Relaxed structures: PbTiO3/YScO3 on SrTiO3(001)

Each layer is strained to the substrate's lattice, and an alloy is one ordered cell. In a superlattice, the layers' middles were held while the interfaces relaxed.

A superlattice of the two layers (O72Pb11Sc13Ti11Y13), relaxed in r2SCAN:
120
Lattice="5.524 0 0 0 5.524 0 0 -0.0018 47.7293" pbc="T T T"
O 3.84 0.973 0.086
O 4.562 3.814 0.085
O 0.179 5.47 1.92
O 2.625 2.64 2.023
Pb 5.502 2.902 2.037
Pb 2.738 0.148 2.053
O 4.137 1.292 3.911
O 4.171 4.06 3.89
Ti 0.016 0.078 3.959
Ti 2.741 2.842 3.955
O 1.358 4.063 4.035
O 1.415 1.285 4.055
O 5.47 5.453 5.947
Pb 2.776 0.125 5.965
O 2.825 2.695 5.958
Pb 5.496 2.886 5.961
Ti 0 -0.001 7.928
O 4.038 1.275 7.93
O 1.276 1.485 7.925
Ti 2.762 2.761 7.928
O 4.248 4.037 7.93
O 1.486 4.247 7.925
O 0.004 -0.001 9.91
Pb 2.762 -0.001 9.91
Pb 0 2.761 9.91
O 2.758 2.761 9.91
Ti 0 -0.001 11.892
O 1.486 1.275 11.894
O 4.248 1.485 11.889
Ti 2.762 2.761 11.892
O 1.276 4.037 11.894
O 4.038 4.247 11.889
Pb 0 2.761 13.874
O 2.766 2.761 13.874
Pb 2.762 5.523 13.874
O 5.52 5.523 13.874
O 1.415 1.309 15.8
O 1.344 4.069 15.793
Ti 5.521 0.072 15.872
O 4.145 1.342 15.916
Ti 2.732 2.834 15.862
O 4.143 4.094 15.914
Pb 2.7 0.164 17.805
Pb 5.507 2.92 17.772
O 0.162 5.443 17.848
O 2.592 2.707 17.857
O 3.958 1.181 19.643
O 4.325 3.963 19.643
Ti 5.43 0.117 19.885
Ti 2.816 2.918 19.859
O 1.26 1.448 20.09
O 1.628 4.345 20.165
Y 2.692 0.325 21.749
O 3.14 2.571 21.701
O 4.982 5.517 21.747
Pb 0.085 2.905 21.819
O 1.256 1.581 23.336
O 1.887 4.542 23.343
Sc 2.794 2.777 23.841
Sc 0.115 5.481 23.836
O 3.99 1.14 24.307
O 4.493 3.871 24.381
Y 2.924 5.24 25.724
O 0.757 0.283 25.815
Y 5.45 2.437 25.815
O 2.086 3.071 25.792
O 3.878 1.094 27.204
O 4.46 3.846 27.243
Sc 2.783 2.772 27.787
Sc 0.02 5.518 27.791
O 1.103 1.677 28.329
O 1.678 4.424 28.365
Y 2.663 0.307 29.785
O 3.482 2.458 29.779
Y 0.115 3.07 29.775
O 4.816 5.226 29.781
O 1.084 1.678 31.225
O 1.678 4.44 31.225
Sc 2.762 2.76 31.774
Sc 0 5.522 31.774
O 3.846 1.08 32.323
O 4.44 3.842 32.323
O 0.71 0.297 33.768
Y 5.421 2.452 33.768
O 2.052 3.059 33.768
Y 2.865 5.214 33.768
O 3.846 1.08 35.214
O 4.44 3.842 35.214
Sc 0 -0.002 35.763
Sc 2.762 2.76 35.763
O 1.084 1.678 36.312
O 1.678 4.44 36.312
Y 2.659 0.307 37.757
O 3.472 2.461 37.757
Y 0.103 3.069 37.757
O 4.814 5.223 37.757
O 1.086 1.679 39.195
O 1.671 4.441 39.194
Sc 0.001 0.006 39.744
Sc 2.756 2.767 39.745
O 3.85 1.093 40.297
O 4.429 3.858 40.304
O 0.722 0.315 41.732
Y 5.403 2.463 41.742
O 2.036 3.073 41.73
Y 2.876 5.222 41.743
O 3.857 1.099 43.174
O 4.436 3.86 43.197
Sc 0.028 0.011 43.705
Sc 2.733 2.768 43.711
O 1.077 1.688 44.299
O 1.689 4.46 44.274
Y 2.659 0.318 45.75
O 3.403 2.508 45.674
O 4.891 5.295 45.713
Y 0.06 3.079 45.754
O 1.09 1.53 47.209
O 1.565 4.391 47.177
Ti 5.425 0.038 47.632
Sc 2.803 2.826 47.653
